Relaxed surfaces of HfN4C2 (P42/mnm)

Miller indices refer to the conventional cell with roughly a = 8.2 Å, c = 3.5 Å. A slab's termination, or an adsorbate's site, needn't be the most stable one. Unless it was free, the lattice is the bulk crystal's, which may come from another functional.

A (101) slab (16 C, 8 Hf and 32 N atoms), relaxed in r2SCAN:
56
Lattice="8.4147 0 0 0 9.0675 0 0 0 26.8106" pbc="T T F"
N 7.42 2.54 7.746
N 5.202 7.074 7.746
C 6.512 3.322 7.934
C 6.11 7.856 7.934
N 5.595 4.107 8.129
N 7.027 8.641 8.129
Hf 8.276 0.991 8.806
Hf 4.346 5.524 8.806
N 2.574 4.374 8.879
N 1.633 8.908 8.879
C 1.817 3.583 9.37
C 2.391 8.116 9.37
N 1.036 2.763 9.888
N 3.171 7.296 9.888
N 7.423 1.02 10.727
N 5.199 5.554 10.727
C 6.475 0.235 11.007
C 6.147 4.769 11.007
N 7.032 4.032 11.261
N 5.59 8.566 11.261
Hf 0.112 2.572 11.803
Hf 4.096 7.106 11.803
N 1.576 1.159 12.385
N 2.631 5.693 12.385
C 2.381 0.368 12.753
C 1.826 4.901 12.753
N 0.98 4.063 13.128
N 3.227 8.596 13.128
N 7.435 2.23 13.683
N 5.187 6.763 13.683
C 6.589 1.391 14.058
C 6.033 5.925 14.058
N 5.784 0.6 14.426
N 6.839 5.134 14.426
Hf 8.303 3.72 15.008
Hf 4.319 8.254 15.008
N 1.383 2.261 15.55
N 2.825 6.794 15.55
C 2.268 1.524 15.803
C 1.939 6.058 15.803
N 3.216 0.739 16.084
N 0.991 5.272 16.084
N 7.378 3.53 16.923
N 5.244 8.064 16.923
C 6.598 2.71 17.441
C 6.024 7.244 17.441
N 5.84 1.918 17.932
N 6.782 6.452 17.932
Hf 4.068 0.768 18.005
Hf 0.139 5.302 18.005
N 2.819 2.185 18.681
N 1.388 6.719 18.681
C 1.902 2.97 18.877
C 2.305 7.504 18.877
N 0.995 3.752 19.065
N 3.212 8.286 19.065

A (001) slab (16 C, 8 Hf and 32 N atoms), relaxed in r2SCAN:
56
Lattice="8.4147 0 0 0 8.4147 0 0 0 26.8233" pbc="T T F"
N 1.329 1.329 7.055
N 7.086 7.086 7.055
C 2.169 2.169 7.384
C 6.246 6.246 7.384
N 2.995 2.995 7.703
N 5.42 5.42 7.703
Hf 0 0 7.826
Hf 4.207 4.207 8.892
N 5.719 2.696 9.057
N 2.696 5.719 9.057
C 6.546 1.869 9.196
C 1.869 6.546 9.196
N 7.432 0.982 9.321
N 0.982 7.432 9.321
C 2.345 2.345 10.8
N 3.228 3.228 10.752
N 5.187 5.187 10.752
C 6.07 6.07 10.8
N 1.504 1.504 10.885
N 6.911 6.911 10.885
Hf 0 0 11.109
Hf 4.207 4.207 12.346
N 5.713 2.702 12.501
N 2.702 5.713 12.501
C 6.547 1.868 12.611
C 1.868 6.547 12.611
N 7.431 0.983 12.698
N 0.983 7.431 12.698
N 3.224 3.224 14.125
N 5.191 5.191 14.125
C 2.34 2.34 14.212
C 6.075 6.075 14.212
N 1.506 1.506 14.323
N 6.909 6.909 14.323
Hf 0 0 14.477
Hf 4.207 4.207 15.714
N 5.712 2.703 15.939
N 2.703 5.712 15.939
C 6.552 1.863 16.023
C 1.863 6.552 16.023
N 7.435 0.979 16.071
N 0.979 7.435 16.071
N 3.225 3.225 17.502
N 5.19 5.19 17.502
C 2.339 2.339 17.627
C 6.076 6.076 17.627
N 1.511 1.511 17.766
N 6.903 6.903 17.766
Hf 0 0 17.931
Hf 4.207 4.207 18.997
N 7.202 1.212 19.12
N 1.212 7.202 19.12
C 6.377 2.038 19.44
C 2.038 6.377 19.44
N 5.536 2.878 19.768
N 2.878 5.536 19.768
